Relaxed structures: P63mc ZnO(11-20) on R-3 MgTiO3(01-12)

1 cell of ZnO(11-20) on 1 of MgTiO3(01-12), with [0001] along [2-1-10]; the film is strained by −2.7% and −3.0% in the plane and +3.5% along its normal. The learned potential PET-MAD placed the film on the substrate, for up to three pairs of terminations. DFT then relaxed up to 6 Å on each side of the interface, with the rest of the substrate held and the rest of the film rigid, and the same atoms of each slab alone.

The interface (10 Mg, 58 O, 10 Ti and 28 Zn atoms), relaxed in r2SCAN+rVV10:
106
Lattice="5.0446 0 0 0 5.4458 0 0 0 53.76" pbc="T T F"
O 4.338 3.89 6.699
O 3.439 1.094 6.824
Mg 2.654 2.95 7.13
Ti 4.856 0.079 7.224
O 1.063 1.642 7.695
O 1.584 4.521 7.847
Ti 2.415 0.558 8.578
Mg 0.066 3.153 8.589
O 4.203 5.251 8.947
O 3.238 2.476 9.069
O 1.809 0.663 10.332
O 0.849 3.347 10.469
Ti 2.535 2.595 10.765
Mg 5.041 5.286 10.785
O 3.511 3.998 11.505
O 4.061 1.432 11.591
Mg 2.522 0.131 12.316
Ti 0 2.844 12.322
O 1.681 2.078 12.611
O 0.697 4.775 12.726
O 4.348 2.989 14.051
O 3.364 0.241 14.166
Mg 2.522 2.188 14.46
Ti 0 4.92 14.455
O 0.984 0.886 15.185
O 1.538 3.769 15.283
Mg 0 2.467 16.007
Ti 2.522 5.181 16.013
O 4.203 4.414 16.302
O 3.219 1.666 16.417
O 1.826 5.325 17.742
O 0.842 2.578 17.857
Ti 2.522 1.811 18.146
Mg 0 4.525 18.152
O 3.505 3.215 18.875
O 4.057 0.66 18.977
Ti 5.036 2.066 19.711
Mg 2.53 4.802 19.707
O 1.669 1.304 19.997
O 0.703 3.999 20.106
O 4.341 2.212 21.43
O 3.359 4.884 21.559
Ti 0.037 4.147 21.837
Mg 2.479 1.462 21.851
O 0.946 0.123 22.624
O 1.521 3.041 22.703
Mg 4.978 1.68 23.397
Ti 2.584 4.521 23.416
O 4.25 3.708 23.651
O 3.099 0.869 23.755
Zn 2.905 1.965 25.344
O 2.193 3.908 25.266
O 4.939 1.882 25.404
Zn 0.23 3.787 25.364
Zn 0.357 1.068 27.048
O 2.329 1.141 27.009
O 4.784 4.648 27.012
Zn 2.821 4.703 26.972
O 2.291 3.844 28.648
O 4.827 1.925 28.703
Zn 2.866 1.968 28.688
Zn 0.324 3.798 28.675
O 2.302 1.105 30.345
O 4.816 4.649 30.341
Zn 2.85 4.672 30.335
Zn 0.337 1.076 30.361
O 4.821 1.938 32.012
Zn 2.856 1.952 32.013
Zn 0.334 3.814 32.013
O 2.299 3.829 32.013
Zn 0.334 1.091 33.685
O 2.299 1.106 33.685
Zn 2.856 4.675 33.685
O 4.821 4.661 33.684
O 4.821 1.938 35.356
Zn 2.856 1.952 35.357
Zn 0.334 3.814 35.357
O 2.299 3.829 35.357
Zn 0.334 1.091 37.029
O 2.299 1.106 37.029
Zn 2.856 4.675 37.029
O 4.821 4.661 37.028
O 4.821 1.938 38.7
Zn 2.856 1.952 38.701
Zn 0.334 3.814 38.7
O 2.299 3.829 38.701
Zn 0.334 1.091 40.372
O 2.299 1.106 40.373
Zn 2.856 4.675 40.372
O 4.821 4.661 40.372
O 4.821 1.938 42.044
Zn 2.856 1.952 42.044
Zn 0.334 3.814 42.044
O 2.299 3.829 42.045
Zn 0.342 1.075 43.694
O 2.307 1.125 43.724
O 4.829 4.645 43.722
Zn 2.864 4.694 43.693
O 4.815 1.915 45.369
Zn 2.855 1.994 45.419
Zn 0.333 3.779 45.42
O 2.291 3.859 45.37
Zn 0.481 0.879 46.839
Zn 3.001 4.898 46.837
O 2.303 1.173 47.079
O 4.824 4.604 47.078

The strained slab of P63mc ZnO(11-20) alone (28 O and 28 Zn atoms), relaxed in r2SCAN+rVV10:
56
Lattice="5.0446 0 0 0 5.4458 0 0 0 35.84" pbc="T T F"
O 4.81 1.88 7.032
O 2.288 3.883 7.032
Zn 2.981 2.155 7.266
Zn 0.459 3.608 7.265
Zn 0.314 1.055 8.693
O 2.275 1.126 8.742
O 4.798 4.636 8.742
Zn 2.836 4.707 8.694
O 4.809 1.917 10.388
Zn 2.843 1.965 10.42
Zn 0.321 3.795 10.42
O 2.286 3.842 10.388
Zn 0.314 1.084 12.065
O 2.28 1.103 12.073
Zn 2.837 4.673 12.066
O 4.803 4.653 12.073
Zn 2.843 1.946 13.738
O 4.808 1.932 13.737
Zn 0.322 3.808 13.737
O 2.286 3.823 13.738
Zn 0.322 1.085 15.409
O 2.286 1.1 15.41
Zn 2.843 4.669 15.41
O 4.808 4.655 15.409
Zn 2.843 1.946 17.081
O 4.808 1.932 17.081
Zn 0.322 3.808 17.081
O 2.286 3.823 17.082
Zn 0.322 1.085 18.753
O 2.286 1.1 18.754
Zn 2.843 4.669 18.753
O 4.808 4.655 18.753
Zn 2.843 1.946 20.425
O 4.808 1.932 20.424
Zn 0.322 3.808 20.425
O 2.286 3.823 20.425
Zn 0.322 1.085 22.097
O 2.286 1.1 22.097
Zn 2.843 4.669 22.097
O 4.808 4.655 22.096
Zn 2.843 1.946 23.769
O 4.808 1.932 23.768
Zn 0.322 3.808 23.769
O 2.286 3.823 23.769
Zn 0.33 1.068 25.418
O 2.295 1.119 25.449
O 4.817 4.639 25.447
Zn 2.851 4.688 25.418
O 4.803 1.909 27.093
Zn 2.843 1.988 27.143
Zn 0.32 3.772 27.145
O 2.279 3.853 27.095
Zn 0.468 0.873 28.563
Zn 2.988 4.892 28.561
O 2.291 1.167 28.804
O 4.812 4.598 28.803
